Relaxed surfaces of Fe7Ni (Im-3m)

Miller indices refer to the conventional cell with roughly a = 5.7 Å. A slab's termination, or an adsorbate's site, needn't be the most stable one. Unless it was free, the lattice is the bulk crystal's, which may come from another functional.

A (110) slab (21 Fe and 3 Ni atoms, net moment 57.8 μB), relaxed in RPBE with the first 12 atoms held:
24
Lattice="4.9991 0 0 -1.6664 4.7132 0 0 0 24.3444" pbc="T T F"
Fe 0.82 1.159 5.832
Fe 2.513 3.554 5.832
Fe 3.332 1.179 5.857
Fe 0.001 3.534 5.857
Ni 1.666 2.357 7.845
Fe 0 0 7.858
Fe 2.5 0 7.86
Fe -0.833 2.357 7.86
Fe 0.833 1.178 9.902
Fe 3.333 1.178 9.902
Fe 0 3.535 9.902
Fe 2.5 3.535 9.902
Ni 0 0 11.938
Fe 2.5 0 11.934
Fe -0.833 2.357 11.934
Fe 1.666 2.357 11.936
Fe 0.833 1.177 13.988
Fe 3.338 1.175 13.983
Fe -0.005 3.538 13.983
Fe 2.5 3.536 13.988
Ni 1.666 2.357 15.919
Fe 0 0 15.986
Fe 2.5 0 16.008
Fe -0.833 2.357 16.008

A (110) slab with O added as an adsorbate (63 Fe, 9 Ni and 1 O atoms, net moment 173.1 μB), relaxed in RPBE with the first 36 atoms held:
73
Lattice="-6.6655 4.7132 0 -1.6664 -9.4264 0 0 0 24.3444" pbc="T T F"
Fe -2.5 -7.07 5.828
Fe -5.832 -4.713 5.828
Fe -3.333 -4.713 5.85
Fe -0.833 -4.713 5.828
Fe -4.166 -2.357 5.828
Fe -4.999 0 5.85
Fe -2.5 0 5.828
Fe 0 0 5.85
Fe -5.832 2.357 5.828
Ni -6.665 -2.357 5.917
Ni -1.666 -2.357 5.917
Ni -3.333 2.357 5.917
Fe -4.165 -5.89 7.85
Fe -1.671 -5.888 7.853
Fe -7.5 -3.536 7.85
Fe -4.994 -3.538 7.853
Fe -2.501 -3.536 7.85
Fe -5.831 -1.177 7.85
Fe -3.337 -1.175 7.853
Fe -0.832 -1.177 7.85
Fe -6.661 1.175 7.853
Fe -4.167 1.177 7.85
Fe -1.662 1.175 7.853
Fe -5.004 3.538 7.853
Fe -2.5 -7.07 9.902
Fe -5.832 -4.713 9.902
Ni -3.333 -4.713 9.902
Fe -0.833 -4.713 9.902
Fe -6.665 -2.357 9.902
Fe -4.166 -2.357 9.902
Fe -1.666 -2.357 9.902
Ni -4.999 0 9.902
Fe -2.5 0 9.902
Ni 0 0 9.902
Fe -5.832 2.357 9.902
Fe -3.333 2.357 9.902
Fe -3.334 -8.244 11.937
Fe -6.662 -5.89 11.934
Fe -4.164 -5.889 11.939
Fe -1.666 -5.892 11.941
Fe -7.501 -3.537 11.935
Fe -5.001 -3.534 11.941
Fe -2.501 -3.537 11.939
Fe -5.831 -1.176 11.935
Fe -3.333 -1.182 11.934
Fe -0.835 -1.178 11.935
Fe -6.67 1.178 11.937
Fe -4.167 1.18 11.935
Fe -1.668 -9.423 13.98
Ni -4.999 -7.063 13.991
Fe -2.494 -7.064 13.988
Fe -5.837 -4.711 13.983
Fe -3.33 -4.715 13.994
Fe -0.837 -4.72 13.988
Ni -6.662 -2.359 13.967
Fe -4.17 -2.353 13.983
Ni -1.672 -2.359 13.991
Fe -5.003 0 13.98
Fe -2.505 0 13.964
Fe -5.834 2.361 13.964
Fe -4.172 -5.86 16.008
Fe -7.558 -3.588 16.045
Fe -5.001 -3.534 15.993
Fe -2.531 -3.54 16.008
Fe -3.334 -1.158 15.981
Fe -5.802 -1.105 16.045
Fe -0.828 -1.149 15.987
Fe -6.673 1.209 15.958
Fe -4.192 1.164 15.987
Fe -1.698 1.175 15.958
Fe -5.019 3.529 15.981
Fe -1.7 -5.868 16.067
O -7.011 -2.112 17.092

A (110) slab with O added as an adsorbate (63 Fe, 9 Ni and 1 O atoms, net moment 173.4 μB), relaxed in RPBE with the first 36 atoms held:
73
Lattice="-6.6655 4.7132 0 -1.6664 -9.4264 0 0 0 24.3444" pbc="T T F"
Fe -2.5 -7.07 5.828
Fe -5.832 -4.713 5.828
Fe -3.333 -4.713 5.85
Fe -0.833 -4.713 5.828
Fe -4.166 -2.357 5.828
Fe -4.999 0 5.85
Fe -2.5 0 5.828
Fe 0 0 5.85
Fe -5.832 2.357 5.828
Ni -6.665 -2.357 5.917
Ni -1.666 -2.357 5.917
Ni -3.333 2.357 5.917
Fe -4.165 -5.89 7.85
Fe -1.671 -5.888 7.853
Fe -7.5 -3.536 7.85
Fe -4.994 -3.538 7.853
Fe -2.501 -3.536 7.85
Fe -5.831 -1.177 7.85
Fe -3.337 -1.175 7.853
Fe -0.832 -1.177 7.85
Fe -6.661 1.175 7.853
Fe -4.167 1.177 7.85
Fe -1.662 1.175 7.853
Fe -5.004 3.538 7.853
Fe -2.5 -7.07 9.902
Fe -5.832 -4.713 9.902
Ni -3.333 -4.713 9.902
Fe -0.833 -4.713 9.902
Fe -6.665 -2.357 9.902
Fe -4.166 -2.357 9.902
Fe -1.666 -2.357 9.902
Ni -4.999 0 9.902
Fe -2.5 0 9.902
Ni 0 0 9.902
Fe -5.832 2.357 9.902
Fe -3.333 2.357 9.902
Fe -4.172 -5.887 11.936
Fe -1.673 -5.889 11.937
Fe -7.506 -3.531 11.94
Fe -5.007 -3.53 11.932
Fe -2.504 -3.525 11.939
Fe -5.843 -1.177 11.939
Fe -3.337 -1.173 11.937
Fe -0.84 -1.173 11.94
Fe -6.673 1.184 11.932
Fe -4.172 1.182 11.936
Fe -1.675 1.185 11.94
Fe -5.004 3.538 11.939
Fe -2.518 -7.066 13.988
Fe -5.841 -4.701 13.976
Fe -3.346 -4.702 13.978
Fe -0.847 -4.703 13.966
Ni -6.682 -2.364 14.001
Fe -4.181 -2.347 13.966
Ni -1.665 -2.339 14.001
Fe -5.014 0.009 13.978
Fe -2.509 0.017 13.988
Fe -0.009 0.006 13.989
Fe -5.847 2.361 13.976
Ni -3.343 2.364 13.999
Fe -1.682 -5.857 15.948
Fe -3.371 -1.175 15.948
Fe -4.178 -5.842 16.005
Fe -5.018 -3.501 15.983
Fe -2.527 -3.526 15.994
Fe -5.849 -1.155 15.994
Fe -6.704 1.185 15.983
Fe -4.217 1.174 16.005
Fe -4.986 3.526 15.961
Fe -7.517 -3.517 16.076
Fe -0.856 -1.167 16.076
Fe -1.747 1.235 16.053
O -0.458 0.324 17.164

A (110) slab with O added as an adsorbate (63 Fe, 9 Ni and 1 O atoms, net moment 173.1 μB), relaxed in RPBE with the first 36 atoms held:
73
Lattice="-6.6655 4.7132 0 -1.6664 -9.4264 0 0 0 24.3444" pbc="T T F"
Fe -4.152 -5.872 5.832
Fe -7.512 -3.554 5.832
Fe -2.513 -3.554 5.832
Fe -5.819 -1.159 5.832
Fe -0.82 -1.159 5.832
Fe -4.18 1.159 5.832
Fe -1.665 -5.892 5.857
Fe -5 -3.534 5.857
Fe -3.332 -1.179 5.857
Fe -6.667 1.179 5.857
Fe -1.668 1.179 5.857
Fe -4.998 3.534 5.857
Ni -6.665 -2.357 7.845
Ni -1.666 -2.357 7.845
Ni -3.333 2.357 7.845
Fe -2.5 -7.07 7.86
Fe -5.832 -4.713 7.86
Fe -3.333 -4.713 7.858
Fe -0.833 -4.713 7.86
Fe -4.166 -2.357 7.86
Fe -4.999 0 7.858
Fe -2.5 0 7.86
Fe 0 0 7.858
Fe -5.832 2.357 7.86
Fe -4.166 -5.892 9.902
Fe -1.666 -5.892 9.902
Fe -7.499 -3.535 9.902
Fe -4.999 -3.535 9.902
Fe -2.5 -3.535 9.902
Fe -5.832 -1.178 9.902
Fe -3.333 -1.178 9.902
Fe -0.833 -1.178 9.902
Fe -6.665 1.178 9.902
Fe -4.166 1.178 9.902
Fe -1.666 1.178 9.902
Fe -4.999 3.535 9.902
Fe -2.501 -7.071 11.939
Fe -5.833 -4.714 11.936
Ni -3.335 -4.712 11.943
Fe -0.833 -4.711 11.939
Fe -6.666 -2.356 11.935
Fe -4.166 -2.356 11.936
Fe -1.667 -2.356 11.938
Ni -4.998 0 11.936
Fe -2.497 0.005 11.939
Ni 0.001 -0.001 11.936
Fe -5.836 2.353 11.939
Fe -3.333 2.357 11.938
Fe -3.325 -8.241 13.999
Fe -4.171 -5.885 13.993
Fe -1.672 -5.888 13.984
Fe -7.509 -3.537 13.983
Fe -4.995 -3.538 13.983
Fe -2.507 -3.532 13.993
Fe -5.833 -1.168 13.983
Fe -3.341 -1.169 13.985
Fe -0.835 -1.172 13.983
Fe -6.669 1.168 13.999
Fe -4.173 1.178 13.983
Fe -5.011 3.539 13.985
Ni -6.619 -2.389 15.89
Ni -1.663 -2.326 15.908
Ni -3.361 2.343 15.908
Fe -5.844 -4.724 16.005
Fe -3.394 -4.67 16.022
Fe -4.16 -2.342 16.005
Fe -5.014 0.012 15.984
Fe -2.501 0.015 16.009
Fe -0.017 0.01 15.984
Fe -5.847 2.353 16.009
Fe -2.513 -7.056 16.073
Fe -0.851 -4.705 16.073
O -2.191 -5.521 17.165

A (110) slab (63 Fe and 9 Ni atoms, net moment 173.6 μB), relaxed in RPBE with the first 36 atoms held:
72
Lattice="-6.6655 4.7132 0 -1.6664 -9.4264 0 0 0 24.3444" pbc="T T F"
Fe -2.5 -7.07 5.828
Fe -5.832 -4.713 5.828
Fe -3.333 -4.713 5.85
Fe -0.833 -4.713 5.828
Fe -4.166 -2.357 5.828
Fe -4.999 0 5.85
Fe -2.5 0 5.828
Fe 0 0 5.85
Fe -5.832 2.357 5.828
Ni -6.665 -2.357 5.917
Ni -1.666 -2.357 5.917
Ni -3.333 2.357 5.917
Fe -4.165 -5.89 7.85
Fe -1.671 -5.888 7.853
Fe -7.5 -3.536 7.85
Fe -4.994 -3.538 7.853
Fe -2.501 -3.536 7.85
Fe -5.831 -1.177 7.85
Fe -3.337 -1.175 7.853
Fe -0.832 -1.177 7.85
Fe -6.661 1.175 7.853
Fe -4.167 1.177 7.85
Fe -1.662 1.175 7.853
Fe -5.004 3.538 7.853
Fe -2.5 -7.07 9.902
Fe -5.832 -4.713 9.902
Ni -3.333 -4.713 9.902
Fe -0.833 -4.713 9.902
Fe -6.665 -2.357 9.902
Fe -4.166 -2.357 9.902
Fe -1.666 -2.357 9.902
Ni -4.999 0 9.902
Fe -2.5 0 9.902
Ni 0 0 9.902
Fe -5.832 2.357 9.902
Fe -3.333 2.357 9.902
Fe -4.168 -5.889 11.937
Fe -1.667 -5.891 11.936
Fe -7.501 -3.533 11.937
Fe -5.004 -3.532 11.936
Fe -2.502 -3.534 11.937
Fe -5.835 -1.177 11.937
Fe -3.333 -1.178 11.936
Fe -0.835 -1.176 11.937
Fe -6.67 1.181 11.936
Fe -4.169 1.18 11.937
Fe -1.671 1.182 11.936
Fe -4.999 3.535 11.936
Fe -2.504 -7.067 13.978
Fe -5.836 -4.71 13.978
Fe -3.337 -4.71 13.982
Fe -0.838 -4.71 13.978
Ni -6.67 -2.353 13.995
Fe -4.17 -2.354 13.978
Ni -1.671 -2.353 13.993
Fe -5.003 0.003 13.981
Fe -2.504 0.003 13.976
Fe -0.004 0.003 13.981
Fe -5.837 2.36 13.976
Ni -3.337 2.359 13.993
Fe -4.159 -5.868 16.007
Fe -1.672 -5.887 15.984
Fe -7.52 -3.55 16.007
Fe -5.006 -3.53 15.982
Fe -2.52 -3.549 16.007
Fe -5.825 -1.153 16.007
Fe -3.338 -1.174 15.98
Fe -0.826 -1.154 16.006
Fe -6.672 1.184 15.979
Fe -4.187 1.164 16.006
Fe -1.674 1.183 15.979
Fe -5.005 3.539 15.98
